Relaxed structures from a DFT study of Cl substituting for Al at the metastable form of the coincidence interface of NiAl(110) with N-terminated wurtzite AlN(000-1)

They can include metastable forms and reference structures, such as a clean host or a free molecule. Learned potentials proposed many of the starting structures, and made any amorphous part.

A periodic cell (Al97ClN44Ni54), relaxed in r2SCAN with the first 38 atoms held:
196
Lattice="0 8.0993 0 -11.4542 0 0 0.1889 -0.3385 24.4539" pbc="T T T"
N -10.871 3.323 20.532
N -3.589 7.029 20.545
N -6.723 7.764 20.53
N -9.821 0.411 20.607
N -1.492 1.144 20.635
N -4.625 1.876 20.607
N -7.736 2.589 20.554
N -2.55 4.084 20.575
N -5.661 4.83 20.601
N -8.753 5.549 20.598
N -0.423 6.28 20.581
Al -6.376 1.395 21.144
Al -10.5 5.042 21.148
Al -2.197 5.852 21.076
Al -5.342 6.616 21.146
Al -3.248 0.661 21.201
Al -9.485 2.189 21.177
Al -1.157 2.929 21.226
Al -7.391 4.315 21.241
Al -8.442 7.317 21.246
Al -0.1 -0.074 21.276
Al -4.289 3.638 21.269
Ni -6.408 7.71 23.436
Ni -9.312 3.598 23.514
Ni -3.569 7.716 23.55
Ni -0.73 3.635 23.642
Al -10.753 1.602 23.724
Al -7.868 1.613 23.695
Al -4.984 1.639 23.67
Al -2.144 1.629 23.71
Ni -6.478 3.649 23.66
Ni -3.63 3.664 23.713
Al -7.865 5.667 23.731
Al -5.024 5.658 23.745
Ni -9.245 7.667 23.692
Ni -0.677 7.699 23.726
Al -10.72 5.675 23.776
Al -2.141 5.668 23.79
Al -10.913 3.967 1.213
Al -8.074 3.966 1.218
Al -2.336 3.982 1.243
Al -8.021 8.025 1.212
Al -5.21 8.039 1.17
Al -2.361 8.034 1.224
Ni -9.477 1.922 1.262
Ni -0.915 1.945 1.29
Ni -6.619 1.969 1.257
Ni -3.784 1.975 1.288
Al -5.211 3.981 1.252
Ni -9.462 5.997 1.304
Ni -6.631 5.987 1.311
Ni -3.795 6.012 1.286
Ni -0.894 6.005 1.287
Al -10.909 8.023 1.255
Ni -6.609 8.026 3.243
Ni -3.781 8.028 3.248
Al -10.937 1.948 3.271
Al -8.053 1.948 3.272
Al -5.189 1.948 3.279
Al -2.345 1.946 3.284
Ni -9.5 3.97 3.252
Ni -6.615 3.977 3.29
Ni -3.762 3.972 3.302
Ni -0.918 3.967 3.268
Al -10.933 5.992 3.291
Al -8.054 5.995 3.3
Al -5.188 6.002 3.303
Al -2.345 5.999 3.293
Ni -9.485 8.022 3.274
Ni -0.917 8.02 3.273
Ni -9.53 1.944 5.257
Ni -6.583 1.944 5.269
Ni -3.745 1.94 5.31
Ni -0.943 1.938 5.3
Al -10.955 3.968 5.298
Al -8.068 3.966 5.271
Al -5.175 3.965 5.325
Al -2.337 3.968 5.347
Ni -9.515 5.999 5.295
Ni -6.602 5.975 5.306
Ni -3.752 5.981 5.34
Ni -0.933 6.002 5.316
Al -10.938 8.016 5.292
Al -8.044 8.012 5.27
Al -5.185 8.011 5.319
Al -2.352 8.012 5.311
Al -8.063 1.908 7.18
Ni -9.495 -0.096 7.269
Ni -6.635 -0.098 7.316
Ni -0.918 -0.078 7.312
Al -10.949 1.925 7.292
Al -5.19 1.932 7.326
Ni -9.492 3.945 7.277
Ni -6.642 3.949 7.294
Al -10.951 5.971 7.316
Al -8.06 6.014 7.277
Ni -3.727 -0.086 7.38
Al -2.343 1.94 7.42
Ni -0.93 3.942 7.395
Ni -3.781 3.961 7.414
Al -5.196 5.997 7.363
Al -2.323 5.976 7.42
Ni -9.431 1.922 9.148
Ni -6.739 1.965 9.189
Ni -9.469 5.945 9.204
Al -5.247 -0.07 9.321
Al -10.852 3.901 9.325
Al -8.116 4.007 9.309
Ni -6.725 6.037 9.302
Al -10.816 7.945 9.285
Al -2.232 -0.103 9.388
Al -2.373 3.932 9.431
Al -5.36 4.023 9.386
Ni -0.764 1.862 9.464
Ni -3.914 1.967 9.469
Ni -0.755 5.898 9.538
Ni -3.801 6.009 9.49
Cl -8.101 0.829 10.616
Ni -3.694 0.011 11.196
Ni -0.836 3.799 11.247
Ni -8.2 6.699 11.208
Ni -0.595 -0.062 11.265
Al -10.504 1.97 11.318
Al -5.677 2.039 11.318
Ni -4.012 3.899 11.296
Ni -6.992 4.57 11.297
Al -10.527 5.792 11.337
Al -5.32 6.234 11.344
Al -2.28 5.966 11.394
Al -2.379 1.981 11.495
N -9.611 2.166 13.013
N -3.185 0.779 13.107
N -6.266 1.491 13.051
N -1.221 2.905 13.11
N -10.55 5.186 13.142
N -8.422 7.321 13.137
N -0.122 -0.033 13.193
N -7.384 4.36 13.172
N -5.307 6.594 13.201
N -4.249 3.664 13.252
N -2.197 5.895 13.273
Al -7.779 2.61 13.577
Al -6.692 7.816 13.637
Al -9.813 0.383 13.67
Al -10.898 3.411 13.686
Al -8.74 5.575 13.676
Al -3.568 7.104 13.736
Al -1.435 1.134 13.8
Al -4.571 1.923 13.794
Al -2.54 4.133 13.767
Al -5.655 4.808 13.751
Al -0.458 6.348 13.79
N -7.755 2.592 15.53
N -9.819 0.403 15.586
N -10.87 3.361 15.588
N -5.653 4.822 15.646
N -8.775 5.547 15.599
N -3.57 7.064 15.641
N -6.692 7.789 15.572
N -1.485 1.152 15.663
N -4.604 1.879 15.66
N -2.52 4.096 15.665
N -0.439 6.304 15.673
Al -0.091 -0.036 16.225
Al -3.231 0.705 16.248
Al -6.374 1.433 16.174
Al -9.483 2.155 16.159
Al -1.149 2.914 16.223
Al -4.276 3.649 16.221
Al -7.409 4.353 16.162
Al -10.505 5.111 16.201
Al -2.193 5.861 16.219
Al -5.331 6.593 16.178
Al -8.438 7.314 16.154
N -0.112 -0.013 18.121
N -3.236 0.729 18.133
N -6.368 1.455 18.078
N -9.487 2.178 18.066
N -1.159 2.921 18.109
N -4.289 3.662 18.113
N -7.407 4.383 18.078
N -10.515 5.126 18.101
N -2.197 5.875 18.12
N -5.335 6.607 18.083
N -8.456 7.337 18.069
Al -6.718 7.792 18.638
Al -9.817 0.427 18.693
Al -1.487 1.17 18.724
Al -4.628 1.91 18.693
Al -7.748 2.633 18.655
Al -10.863 3.362 18.653
Al -2.544 4.105 18.681
Al -5.669 4.847 18.683
Al -8.765 5.581 18.679
Al -0.435 6.321 18.675
Al -3.591 7.062 18.655

A periodic cell (Al97ClN44Ni54), relaxed in r2SCAN with the first 38 atoms held:
196
Lattice="0 8.0993 0 -11.4542 0 0 0.1889 -0.3385 24.4539" pbc="T T T"
N -10.871 3.323 20.532
N -3.589 7.029 20.545
N -6.723 7.764 20.53
N -9.821 0.411 20.607
N -1.492 1.144 20.635
N -4.625 1.876 20.607
N -7.736 2.589 20.554
N -2.55 4.084 20.575
N -5.661 4.83 20.601
N -8.753 5.549 20.598
N -0.423 6.28 20.581
Al -6.376 1.395 21.144
Al -10.5 5.042 21.148
Al -2.197 5.852 21.076
Al -5.342 6.616 21.146
Al -3.248 0.661 21.201
Al -9.485 2.189 21.177
Al -1.157 2.929 21.226
Al -7.391 4.315 21.241
Al -8.442 7.317 21.246
Al -0.1 -0.074 21.276
Al -4.289 3.638 21.269
Ni -6.408 7.71 23.436
Ni -9.312 3.598 23.514
Ni -3.569 7.716 23.55
Ni -0.73 3.635 23.642
Al -10.753 1.602 23.724
Al -7.868 1.613 23.695
Al -4.984 1.639 23.67
Al -2.144 1.629 23.71
Ni -6.478 3.649 23.66
Ni -3.63 3.664 23.713
Al -7.865 5.667 23.731
Al -5.024 5.658 23.745
Ni -9.245 7.667 23.692
Ni -0.677 7.699 23.726
Al -10.72 5.675 23.776
Al -2.141 5.668 23.79
Al -10.907 3.963 1.21
Al -8.07 3.962 1.216
Al -2.331 3.978 1.244
Al -8.017 8.021 1.213
Al -5.204 8.035 1.17
Al -2.356 8.03 1.221
Ni -9.474 1.92 1.259
Ni -0.908 1.942 1.287
Ni -6.615 1.965 1.253
Ni -3.778 1.972 1.285
Al -5.207 3.976 1.251
Ni -9.458 5.992 1.303
Ni -6.627 5.983 1.313
Ni -3.789 6.007 1.288
Ni -0.889 6.001 1.288
Al -10.904 8.018 1.254
Ni -9.49 3.954 3.247
Ni -6.6 8.008 3.24
Ni -3.761 8.017 3.244
Al -10.927 1.935 3.268
Al -8.046 1.931 3.266
Al -5.182 1.934 3.273
Al -2.331 1.937 3.277
Ni -6.612 3.961 3.287
Ni -3.757 3.959 3.302
Ni -0.899 3.955 3.267
Al -10.924 5.979 3.293
Al -8.049 5.982 3.303
Al -5.177 5.988 3.302
Al -2.332 5.984 3.296
Ni -9.482 8.007 3.275
Ni -0.912 8.008 3.269
Ni -9.52 1.926 5.253
Ni -6.582 1.915 5.257
Ni -3.722 1.924 5.292
Ni -0.923 1.926 5.293
Al -8.058 3.949 5.271
Al -5.173 3.946 5.327
Al -10.931 3.952 5.311
Al -2.322 3.952 5.34
Ni -9.511 5.982 5.303
Ni -6.586 5.962 5.306
Ni -3.734 5.96 5.338
Ni -0.911 5.977 5.327
Al -10.936 7.999 5.288
Al -8.04 7.995 5.263
Al -5.158 7.993 5.298
Al -2.325 7.993 5.319
Al -8.061 1.934 7.182
Al -10.938 1.915 7.292
Al -5.155 1.921 7.286
Ni -9.469 3.931 7.298
Ni -6.627 3.937 7.298
Al -8.039 5.936 7.257
Ni -9.494 7.992 7.272
Ni -6.614 7.985 7.285
Al -2.318 1.915 7.404
Ni -3.761 3.946 7.4
Ni -0.924 3.932 7.389
Al -10.915 5.944 7.35
Al -5.175 5.972 7.355
Al -2.307 5.959 7.421
Ni -3.704 7.993 7.372
Ni -0.869 7.989 7.35
Ni -6.655 1.867 9.117
Ni -9.459 1.846 9.162
Ni -9.355 5.841 9.249
Al -5.221 -0.094 9.309
Al -10.836 3.889 9.31
Ni -6.712 6.03 9.275
Al -8.049 7.964 9.256
Al -2.225 -0.121 9.377
Ni -3.877 1.959 9.429
Al -2.374 3.922 9.428
Al -5.364 4.016 9.369
Al -10.76 7.893 9.371
Ni -0.768 1.845 9.454
Ni -0.757 5.89 9.532
Ni -3.808 6.004 9.493
Cl -8.015 2.726 10.652
Ni -3.674 -0.024 11.192
Ni -0.818 3.761 11.224
Ni -7.107 4.736 11.232
Ni -0.648 -0.12 11.277
Al -5.591 1.771 11.272
Ni -4.05 3.813 11.287
Al -10.566 5.762 11.338
Ni -8.338 6.82 11.278
Al -10.57 1.854 11.351
Al -2.288 5.913 11.396
Al -5.329 6.211 11.361
Al -2.389 1.968 11.498
N -6.282 1.477 13.025
N -9.649 2.145 13.032
N -3.204 0.78 13.107
N -1.238 2.903 13.111
N -8.444 7.351 13.14
N -0.147 -0.028 13.203
N -4.272 3.677 13.249
N -7.415 4.395 13.167
N -10.562 5.187 13.154
N -5.315 6.603 13.21
N -2.213 5.889 13.275
Al -7.797 2.622 13.546
Al -6.703 7.819 13.643
Al -9.84 0.386 13.698
Al -10.916 3.409 13.686
Al -5.687 4.816 13.74
Al -8.76 5.586 13.699
Al -3.58 7.103 13.741
Al -1.457 1.138 13.809
Al -4.595 1.937 13.784
Al -2.562 4.13 13.769
Al -0.477 6.347 13.792
N -7.765 2.597 15.514
N -9.835 0.404 15.604
N -10.883 3.365 15.591
N -5.665 4.825 15.643
N -8.79 5.559 15.61
N -3.579 7.066 15.645
N -6.706 7.791 15.575
N -1.499 1.156 15.669
N -4.619 1.882 15.652
N -2.533 4.096 15.667
N -0.454 6.307 15.676
Al -0.107 -0.034 16.233
Al -3.247 0.709 16.248
Al -6.388 1.438 16.17
Al -9.492 2.162 16.156
Al -1.16 2.918 16.227
Al -4.291 3.652 16.218
Al -7.419 4.356 16.155
Al -10.52 5.115 16.204
Al -2.206 5.861 16.221
Al -5.342 6.594 16.176
Al -8.449 7.321 16.168
N -0.12 -0.011 18.126
N -3.245 0.732 18.133
N -6.375 1.457 18.076
N -9.492 2.181 18.064
N -1.166 2.923 18.112
N -4.296 3.663 18.112
N -7.414 4.384 18.075
N -10.522 5.128 18.104
N -2.204 5.876 18.122
N -5.341 6.608 18.083
N -8.462 7.339 18.077
Al -6.722 7.794 18.639
Al -9.824 0.431 18.693
Al -1.495 1.172 18.725
Al -4.635 1.912 18.693
Al -7.753 2.635 18.654
Al -10.868 3.364 18.653
Al -2.552 4.106 18.68
Al -5.676 4.848 18.681
Al -8.77 5.581 18.68
Al -0.441 6.322 18.677
Al -3.598 7.063 18.654

A periodic cell (Al97ClN44Ni54), relaxed in r2SCAN with the first 38 atoms held:
196
Lattice="0 8.0993 0 -11.4542 0 0 0.1889 -0.3385 24.4539" pbc="T T T"
N -10.871 3.323 20.532
N -3.589 7.029 20.545
N -6.723 7.764 20.53
N -9.821 0.411 20.607
N -1.492 1.144 20.635
N -4.625 1.876 20.607
N -7.736 2.589 20.554
N -2.55 4.084 20.575
N -5.661 4.83 20.601
N -8.753 5.549 20.598
N -0.423 6.28 20.581
Al -6.376 1.395 21.144
Al -10.5 5.042 21.148
Al -2.197 5.852 21.076
Al -5.342 6.616 21.146
Al -3.248 0.661 21.201
Al -9.485 2.189 21.177
Al -1.157 2.929 21.226
Al -7.391 4.315 21.241
Al -8.442 7.317 21.246
Al -0.1 -0.074 21.276
Al -4.289 3.638 21.269
Ni -6.408 7.71 23.436
Ni -9.312 3.598 23.514
Ni -3.569 7.716 23.55
Ni -0.73 3.635 23.642
Al -10.753 1.602 23.724
Al -7.868 1.613 23.695
Al -4.984 1.639 23.67
Al -2.144 1.629 23.71
Ni -6.478 3.649 23.66
Ni -3.63 3.664 23.713
Al -7.865 5.667 23.731
Al -5.024 5.658 23.745
Ni -9.245 7.667 23.692
Ni -0.677 7.699 23.726
Al -10.72 5.675 23.776
Al -2.141 5.668 23.79
Al -10.917 3.972 1.206
Al -8.081 3.971 1.208
Al -5.22 3.985 1.245
Al -2.341 3.986 1.238
Al -8.03 8.029 1.212
Al -5.219 8.042 1.167
Al -2.366 8.038 1.22
Ni -9.483 1.928 1.26
Ni -6.629 1.973 1.255
Ni -3.791 1.977 1.28
Ni -0.916 1.951 1.283
Ni -9.467 6.002 1.307
Ni -6.642 5.992 1.314
Ni -3.801 6.017 1.285
Ni -0.895 6.009 1.288
Al -10.912 8.026 1.255
Ni -9.506 3.977 3.229
Ni -6.628 8.031 3.243
Ni -3.791 8.04 3.237
Al -10.94 1.955 3.269
Al -8.068 1.952 3.269
Al -5.21 1.955 3.267
Al -2.353 1.956 3.269
Ni -6.639 3.984 3.276
Ni -3.78 3.979 3.281
Ni -0.918 3.977 3.252
Al -10.942 6.002 3.297
Al -8.07 6.005 3.307
Al -5.199 6.011 3.297
Al -2.353 6.008 3.286
Ni -9.497 8.025 3.281
Ni -0.925 8.033 3.265
Al -10.954 -0.069 5.295
Al -8.065 -0.072 5.282
Al -2.371 -0.073 5.296
Ni -9.537 1.952 5.261
Ni -6.613 1.96 5.263
Ni -3.771 1.953 5.278
Ni -0.952 1.954 5.28
Al -10.964 3.981 5.285
Al -8.089 3.981 5.263
Al -5.189 3.981 5.297
Al -2.358 3.981 5.308
Ni -9.535 6.01 5.317
Ni -6.611 5.99 5.306
Ni -3.766 5.998 5.33
Ni -0.955 6.01 5.322
Al -5.2 8.025 5.299
Al -8.081 1.957 7.201
Ni -9.509 -0.073 7.335
Ni -6.63 -0.078 7.322
Ni -0.962 -0.067 7.298
Al -10.993 1.95 7.279
Al -5.19 1.954 7.3
Ni -9.519 3.995 7.283
Ni -6.625 3.982 7.268
Al -10.981 6.011 7.315
Al -8.062 6.016 7.264
Ni -3.768 -0.074 7.374
Al -2.395 1.95 7.362
Ni -3.785 3.985 7.372
Ni -0.988 3.964 7.35
Al -5.203 6.015 7.358
Al -2.355 5.997 7.415
Ni -9.466 1.898 9.098
Ni -6.715 1.986 9.159
Al -10.93 3.959 9.239
Ni -9.473 5.994 9.218
Al -10.922 -0.086 9.323
Ni -1.002 1.909 9.334
Al -8.09 3.996 9.27
Ni -6.724 6.041 9.319
Al -2.286 -0.111 9.377
Al -8.062 -0.025 9.406
Al -5.268 -0.022 9.37
Al -5.332 4.021 9.351
Al -2.419 3.968 9.437
Ni -3.903 1.98 9.464
Ni -0.776 5.917 9.523
Ni -3.847 6.036 9.503
Cl -10.067 2.722 11.064
Ni -3.682 -0.002 11.218
Ni -0.855 3.853 11.224
Al -5.873 2.034 11.319
Ni -4.082 3.879 11.307
Ni -6.927 4.45 11.277
Ni -8.176 6.659 11.288
Ni -0.722 7.887 11.294
Al -10.55 5.919 11.365
Al -2.301 5.925 11.396
Al -5.342 6.223 11.364
Al -2.42 2.03 11.542
N -0.1 -0.041 13.146
N -3.169 0.779 13.085
N -6.276 1.477 13.076
N -1.224 2.901 13.055
N -10.553 5.176 13.118
N -8.418 7.301 13.1
N -4.242 3.664 13.249
N -7.353 4.365 13.166
N -5.297 6.605 13.204
N -2.194 5.887 13.271
N -9.469 2.19 13.648
Al -9.793 0.4 13.685
Al -7.707 2.634 13.738
Al -10.866 3.378 13.706
Al -8.742 5.544 13.699
Al -3.556 7.106 13.743
Al -6.699 7.812 13.653
Al -1.397 1.136 13.778
Al -4.57 1.916 13.78
Al -2.528 4.122 13.778
Al -5.64 4.821 13.769
Al -0.447 6.347 13.801
N -9.82 0.315 15.629
N -1.465 1.154 15.646
N -10.932 3.409 15.623
N -8.762 5.525 15.61
N -3.557 7.069 15.641
N -6.688 7.781 15.584
N -4.577 1.869 15.652
N -7.631 2.616 15.655
N -2.527 4.094 15.667
N -5.63 4.837 15.656
N -0.449 6.307 15.676
Al -9.47 2.155 15.931
Al -0.083 -0.042 16.243
Al -3.206 0.707 16.243
Al -6.331 1.416 16.219
Al -1.154 2.918 16.24
Al -4.273 3.642 16.224
Al -7.376 4.365 16.216
Al -10.513 5.117 16.217
Al -2.19 5.856 16.222
Al -5.316 6.6 16.186
Al -8.433 7.296 16.184
N -9.484 2.179 18.011
N -0.117 -0.014 18.135
N -3.225 0.727 18.132
N -6.344 1.439 18.111
N -1.164 2.918 18.124
N -4.285 3.657 18.118
N -7.395 4.397 18.115
N -10.51 5.134 18.117
N -2.194 5.871 18.125
N -5.321 6.605 18.091
N -8.441 7.33 18.091
Al -7.759 2.624 18.62
Al -10.843 3.349 18.623
Al -6.708 7.784 18.645
Al -9.809 0.447 18.661
Al -1.481 1.17 18.727
Al -4.616 1.905 18.698
Al -2.54 4.101 18.681
Al -5.659 4.846 18.689
Al -8.762 5.582 18.689
Al -0.43 6.32 18.678
Al -3.582 7.062 18.652

A periodic cell (Al97ClN44Ni54), relaxed in r2SCAN with the first 38 atoms held:
196
Lattice="0 8.0993 0 -11.4542 0 0 0.1889 -0.3385 24.4539" pbc="T T T"
N -10.871 3.323 20.532
N -3.589 7.029 20.545
N -6.723 7.764 20.53
N -9.821 0.411 20.607
N -1.492 1.144 20.635
N -4.625 1.876 20.607
N -7.736 2.589 20.554
N -2.55 4.084 20.575
N -5.661 4.83 20.601
N -8.753 5.549 20.598
N -0.423 6.28 20.581
Al -6.376 1.395 21.144
Al -10.5 5.042 21.148
Al -2.197 5.852 21.076
Al -5.342 6.616 21.146
Al -3.248 0.661 21.201
Al -9.485 2.189 21.177
Al -1.157 2.929 21.226
Al -7.391 4.315 21.241
Al -8.442 7.317 21.246
Al -0.1 -0.074 21.276
Al -4.289 3.638 21.269
Ni -6.408 7.71 23.436
Ni -9.312 3.598 23.514
Ni -3.569 7.716 23.55
Ni -0.73 3.635 23.642
Al -10.753 1.602 23.724
Al -7.868 1.613 23.695
Al -4.984 1.639 23.67
Al -2.144 1.629 23.71
Ni -6.478 3.649 23.66
Ni -3.63 3.664 23.713
Al -7.865 5.667 23.731
Al -5.024 5.658 23.745
Ni -9.245 7.667 23.692
Ni -0.677 7.699 23.726
Al -10.72 5.675 23.776
Al -2.141 5.668 23.79
Al -10.894 3.971 1.21
Al -8.06 3.97 1.215
Al -5.199 3.985 1.248
Al -2.32 3.985 1.239
Al -8.007 8.028 1.206
Al -5.196 8.042 1.165
Al -2.345 8.038 1.22
Ni -9.462 1.926 1.263
Ni -0.893 1.95 1.288
Ni -6.608 1.972 1.255
Ni -3.77 1.979 1.281
Ni -9.445 6.001 1.306
Ni -6.619 5.99 1.316
Ni -3.782 6.015 1.287
Ni -0.879 6.008 1.286
Al -10.892 8.026 1.251
Ni -9.466 3.977 3.25
Ni -6.588 8.035 3.233
Ni -3.753 8.04 3.235
Al -10.899 1.956 3.273
Al -8.03 1.955 3.273
Al -5.168 1.958 3.27
Al -2.312 1.957 3.269
Ni -6.598 3.983 3.284
Ni -3.738 3.981 3.289
Ni -0.879 3.975 3.261
Al -10.901 6 3.287
Al -8.027 6.005 3.309
Al -5.164 6.01 3.302
Al -2.316 6.007 3.285
Ni -9.453 8.028 3.269
Ni -0.884 8.03 3.262
Al -10.899 -0.065 5.28
Al -8.006 -0.07 5.277
Al -5.14 -0.074 5.294
Al -2.304 -0.073 5.287
Ni -9.478 1.957 5.278
Ni -6.558 1.958 5.257
Ni -3.702 1.956 5.275
Ni -0.893 1.956 5.286
Al -10.907 3.982 5.299
Al -8.029 3.979 5.282
Al -5.137 3.98 5.31
Al -2.29 3.983 5.323
Ni -9.483 6.018 5.301
Ni -6.558 5.996 5.32
Ni -3.705 5.994 5.331
Ni -0.883 6.015 5.302
Al -8.004 1.947 7.215
Al -8.01 5.993 7.25
Ni -9.473 -0.07 7.295
Ni -6.548 -0.087 7.321
Ni -3.659 -0.084 7.338
Ni -0.867 -0.057 7.292
Al -10.912 1.951 7.309
Al -5.092 1.956 7.287
Ni -9.465 3.969 7.311
Ni -6.555 3.978 7.305
Al -10.917 5.991 7.326
Al -2.278 1.958 7.377
Ni -3.701 3.992 7.375
Ni -0.883 3.971 7.38
Al -5.128 6.007 7.36
Al -2.266 5.996 7.402
Ni -6.553 2.005 9.108
Ni -9.429 1.941 9.209
Ni -9.42 5.956 9.225
Al -8.022 7.964 9.223
Al -10.815 -0.128 9.323
Al -5.119 0 9.332
Al -10.831 3.924 9.349
Al -8.018 4.023 9.268
Ni -6.643 6.074 9.328
Al -2.182 -0.102 9.355
Ni -3.711 1.979 9.389
Al -5.256 4.005 9.411
Al -2.319 3.974 9.415
Ni -0.787 1.892 9.483
Ni -3.761 6.033 9.468
Ni -0.734 5.918 9.551
Cl -7.814 1.501 10.88
Ni -3.576 -0.033 11.188
Ni -0.613 -0.096 11.284
Ni -0.821 3.82 11.264
Ni -3.924 4.009 11.291
Ni -7.066 4.722 11.321
Ni -8.31 6.751 11.303
Al -10.588 1.939 11.374
Al -10.562 5.832 11.373
Al -2.283 5.953 11.417
Al -5.264 6.257 11.363
Al -2.43 2.036 11.546
N -3.225 0.776 13.048
N -9.683 2.154 13.05
N -1.271 2.894 13.103
N -0.167 -0.043 13.208
N -4.28 3.66 13.181
N -7.444 4.359 13.16
N -10.604 5.168 13.157
N -5.353 6.583 13.21
N -8.495 7.295 13.151
N -2.233 5.888 13.295
N -6.42 1.432 13.376
Al -7.812 2.594 13.632
Al -9.859 0.379 13.705
Al -4.705 1.911 13.673
Al -10.95 3.398 13.715
Al -5.697 4.783 13.733
Al -8.797 5.548 13.718
Al -3.617 7.105 13.738
Al -6.755 7.79 13.714
Al -1.489 1.121 13.806
Al -2.597 4.123 13.781
Al -0.5 6.338 13.816
N -9.854 0.398 15.612
N -4.604 1.877 15.614
N -7.831 2.626 15.588
N -10.922 3.357 15.608
N -5.683 4.798 15.636
N -8.824 5.541 15.624
N -3.605 7.059 15.641
N -6.744 7.718 15.643
N -1.519 1.144 15.663
N -2.554 4.093 15.669
N -0.473 6.3 15.691
Al -6.401 1.425 16.06
Al -0.126 -0.038 16.237
Al -3.276 0.708 16.236
Al -9.526 2.158 16.186
Al -1.193 2.906 16.232
Al -4.31 3.62 16.211
Al -7.442 4.355 16.184
Al -10.547 5.103 16.22
Al -2.231 5.857 16.222
Al -5.36 6.565 16.193
Al -8.481 7.301 16.196
N -6.383 1.451 18.041
N -0.136 -0.015 18.131
N -3.257 0.723 18.131
N -9.515 2.174 18.088
N -1.183 2.916 18.116
N -4.308 3.655 18.112
N -7.423 4.388 18.097
N -10.537 5.121 18.116
N -2.217 5.869 18.125
N -5.344 6.593 18.097
N -8.487 7.332 18.099
Al -7.755 2.622 18.635
Al -6.73 7.796 18.616
Al -9.84 0.425 18.7
Al -1.511 1.166 18.723
Al -4.656 1.902 18.676
Al -10.885 3.357 18.657
Al -2.568 4.1 18.678
Al -5.682 4.84 18.685
Al -8.783 5.576 18.687
Al -0.455 6.317 18.675
Al -3.607 7.058 18.653
